Relaxed point defects in LuNi4P2 (P42/mnm)

Each is one defect in a periodic cell, named by the atoms that it adds and removes. Nearby atoms may have rearranged, and its site needn't be the most stable one. Unless it was free, the lattice is the bulk crystal's, which may come from another functional.

One interstitial H atom (HLu4Ni16P8), relaxed in r2SCAN with the lattice free:
29
Lattice="0 0 -7.0887 -7.0334 0 17.7217 0 7.0334 -17.7218" pbc="T T T"
Ni -0.569 4.701 -15.952
Ni -2.356 6.447 -15.964
P -1.99 5.101 -14.189
Ni -0.569 4.755 -12.388
Ni -2.346 6.46 -12.402
Ni -1.178 2.946 -10.638
P -1.964 5.068 -10.631
Ni -4.088 5.87 -10.643
Lu 0 0.004 -7.093
Ni -1.232 2.946 -7.113
Ni -4.102 5.879 -7.082
P -1.578 1.525 -5.312
Lu -3.512 3.523 -5.32
P -5.481 5.487 -5.326
P -1.545 1.551 -1.782
Lu -3.514 3.515 -1.775
P -5.448 5.513 -1.768
Ni -2.937 1.169 -0.01
Ni -5.847 4.092 -0.005
P -5.035 1.937 3.533
Ni -5.794 4.092 3.52
Ni -2.924 1.16 3.551
H -7.029 3.519 4.427
Ni -4.679 0.578 5.32
Ni -6.457 2.283 5.334
P -5.062 1.97 7.091
Ni -4.67 0.591 8.847
Ni -6.457 2.337 8.859
Lu -7.026 0.001 14.173
